Relaxed point defects in Rh2Ga4O9 (P-3c1)

Each is one defect in a periodic cell, named by the atoms that it adds and removes. Nearby atoms may have rearranged, and its site needn't be the most stable one. Unless it was free, the lattice is the bulk crystal's, which may come from another functional.

Zn in place of one Ga atom (Ga31O72Rh16Zn, charge -1), loosely relaxed in r2SCAN:
120
Lattice="10.0858 0 0 5.0429 8.7345 0 0 0 13.6127" pbc="T T T"
Ga 5.044 2.909 0.318
Ga 10.087 2.911 0.333
Ga 7.567 7.277 0.318
Ga 12.608 7.278 0.318
O 1.804 0.135 1.104
O 6.842 0.137 1.113
O 4.026 1.486 1.114
O 9.072 1.48 1.114
O 1.747 2.745 1.113
O 6.783 2.736 1.102
O 4.335 4.501 1.1
O 9.356 4.504 1.113
O 6.542 5.868 1.1
O 11.589 5.859 1.103
O 4.256 7.096 1.099
O 9.309 7.107 1.113
Rh 12.614 4.381 2.05
Rh 5.055 8.721 2.05
Rh 7.55 4.362 2.05
Rh 10.088 8.732 2.055
Ga 2.524 1.455 2.493
Ga 7.567 1.453 2.493
Ga 5.045 5.821 2.474
Ga 10.086 5.821 2.493
O 0.822 1.298 3.367
O 5.828 1.365 3.402
O 3.316 2.999 3.401
O 8.282 3.005 3.367
O 5.97 4.364 3.398
O 11.073 4.425 3.367
O 3.321 5.747 3.397
O 8.354 5.734 3.4
O 5.843 7.351 3.398
O 10.88 7.371 3.402
O 8.512 8.726 3.402
O 13.55 8.729 3.401
Zn 10.088 2.91 4.239
Ga 5.041 2.911 4.323
Ga 7.566 7.272 4.323
Ga 12.612 7.278 4.324
Rh 12.597 4.365 4.75
Rh 0.008 0.008 4.75
Rh 7.571 4.356 4.75
Rh 10.087 8.732 4.752
O 4.271 1.621 5.694
O 9.298 1.581 5.739
O 6.544 2.874 5.693
O 11.632 2.889 5.738
O 4.319 4.223 5.698
O 9.332 4.257 5.738
O 6.79 5.992 5.699
O 11.828 5.995 5.694
O 14.11 7.248 5.698
O 9.069 7.25 5.694
O 6.847 8.593 5.694
O 11.881 8.591 5.694
Ga 7.573 1.45 6.486
Ga 2.523 1.462 6.485
Ga 5.043 5.821 6.479
Ga 10.08 5.816 6.486
Ga 10.088 2.911 7.049
Ga 5.048 2.911 7.123
Ga 7.564 7.281 7.124
Ga 12.607 7.273 7.123
O 3.249 0.137 7.926
O 8.28 0.122 7.945
O 1.019 1.49 7.933
O 6.061 1.485 7.927
O 3.319 2.739 7.944
O 8.349 2.739 7.932
O 5.773 4.506 7.925
O 10.808 4.501 7.932
O 3.54 5.849 7.926
O 8.576 5.869 7.945
O 5.82 7.11 7.924
O 10.865 7.11 7.926
Rh 10.086 0.002 8.863
Rh 2.52 4.362 8.864
Rh 7.57 4.365 8.863
Rh 10.087 8.733 8.866
Ga 2.519 1.457 9.284
Ga 7.569 1.457 9.283
Ga 5.044 5.822 9.287
Ga 10.087 5.818 9.284
O 1.586 0.001 10.21
O 6.627 0.001 10.213
O 4.251 1.369 10.214
O 9.294 1.371 10.215
O 1.73 2.993 10.215
O 6.774 2.992 10.211
O 4.108 4.367 10.21
O 9.15 4.367 10.215
O 6.773 5.738 10.21
O 11.815 5.738 10.211
O 4.252 7.36 10.211
O 9.297 7.361 10.214
Ga 5.043 2.91 11.127
Ga 10.086 2.911 11.131
Ga 7.565 7.278 11.127
Ga 12.608 7.278 11.127
Rh 2.522 4.365 11.554
Rh 7.566 4.365 11.555
Rh 5.044 8.733 11.555
Rh 10.087 8.733 11.557
O 5.823 1.624 12.495
O 10.865 1.624 12.497
O 3.54 2.875 12.492
O 8.584 2.878 12.496
O 5.768 4.228 12.486
O 10.812 4.227 12.496
O 8.347 5.992 12.493
O 13.388 5.992 12.487
O 6.062 7.245 12.486
O 11.105 7.245 12.494
O 8.29 8.596 12.494
O 13.331 8.597 12.492
Ga 2.521 1.455 13.3
Ga 7.566 1.456 13.299
Ga 5.044 5.821 13.293
Ga 10.087 5.82 13.3

Zn in place of one Ga atom (Ga31O72Rh16Zn, atomic moments summing to 1 μB), loosely relaxed in r2SCAN:
120
Lattice="10.0858 0 0 5.0429 8.7345 0 0 0 13.6127" pbc="T T T"
Ga 5.043 2.909 0.317
Ga 10.087 2.91 0.333
Ga 7.567 7.277 0.317
Ga 12.609 7.278 0.317
O 1.797 0.134 1.108
O 6.841 0.138 1.114
O 4.025 1.484 1.115
O 9.076 1.476 1.12
O 6.785 2.743 1.108
O 1.749 2.753 1.121
O 4.326 4.501 1.108
O 9.349 4.502 1.12
O 6.546 5.86 1.107
O 11.595 5.851 1.11
O 4.259 7.101 1.106
O 9.311 7.107 1.113
Rh 7.551 4.361 2.062
Rh 12.613 4.38 2.065
Rh 5.055 8.721 2.061
Rh 10.088 8.733 2.053
Ga 2.527 1.451 2.49
Ga 7.563 1.451 2.489
Ga 5.045 5.822 2.474
Ga 10.086 5.826 2.49
O 0.825 1.304 3.37
O 5.828 1.364 3.403
O 3.317 2.994 3.401
O 8.285 3 3.369
O 5.966 4.364 3.4
O 11.065 4.424 3.369
O 8.356 5.738 3.402
O 3.323 5.751 3.401
O 5.844 7.349 3.4
O 10.879 7.372 3.402
O 8.512 8.726 3.402
O 13.547 8.73 3.401
Zn 10.087 2.909 4.24
Ga 5.043 2.907 4.325
Ga 7.569 7.275 4.325
Ga 12.608 7.281 4.325
Rh 0.006 0.009 4.74
Rh 7.573 4.356 4.738
Rh 12.597 4.363 4.735
Rh 10.087 8.732 4.753
O 4.273 1.62 5.694
O 9.304 1.574 5.735
O 6.55 2.882 5.689
O 11.637 2.901 5.733
O 4.311 4.225 5.691
O 9.323 4.256 5.734
O 6.793 5.984 5.693
O 11.832 5.985 5.688
O 9.068 7.253 5.693
O 14.114 7.254 5.692
O 6.839 8.595 5.69
O 11.879 8.59 5.694
Ga 7.572 1.449 6.486
Ga 2.523 1.462 6.486
Ga 5.044 5.821 6.479
Ga 10.08 5.817 6.486
Ga 5.048 2.91 7.128
Ga 10.087 2.911 7.055
Ga 7.565 7.281 7.128
Ga 12.607 7.275 7.128
O 3.251 0.138 7.924
O 8.285 0.124 7.944
O 1.018 1.489 7.929
O 6.062 1.482 7.925
O 3.315 2.744 7.942
O 8.348 2.741 7.93
O 5.774 4.506 7.922
O 10.81 4.502 7.929
O 3.54 5.846 7.922
O 8.575 5.864 7.944
O 5.819 7.112 7.923
O 10.864 7.11 7.924
Rh 0.001 0.002 8.864
Rh 2.52 4.364 8.865
Rh 7.569 4.365 8.864
Rh 10.087 8.733 8.865
Ga 2.52 1.457 9.285
Ga 7.569 1.456 9.285
Ga 5.044 5.822 9.287
Ga 10.087 5.819 9.285
O 1.587 0.001 10.21
O 6.626 0.001 10.213
O 4.252 1.367 10.213
O 9.296 1.37 10.214
O 1.73 2.994 10.214
O 6.773 2.993 10.21
O 4.107 4.368 10.21
O 9.149 4.366 10.214
O 6.773 5.737 10.209
O 11.815 5.738 10.21
O 4.253 7.361 10.21
O 9.297 7.362 10.213
Ga 5.043 2.91 11.126
Ga 10.086 2.911 11.131
Ga 7.566 7.277 11.125
Ga 12.608 7.278 11.126
Rh 2.522 4.366 11.554
Rh 7.565 4.365 11.554
Rh 5.045 8.733 11.555
Rh 10.087 8.733 11.557
O 5.822 1.623 12.496
O 10.864 1.623 12.499
O 3.538 2.879 12.492
O 8.583 2.88 12.497
O 5.769 4.227 12.488
O 10.813 4.227 12.498
O 8.345 5.988 12.493
O 13.387 5.99 12.488
O 6.061 7.246 12.487
O 11.105 7.246 12.495
O 8.291 8.594 12.495
O 13.335 8.597 12.492
Ga 2.522 1.455 13.295
Ga 7.566 1.455 13.295
Ga 5.044 5.821 13.29
Ga 10.086 5.82 13.295
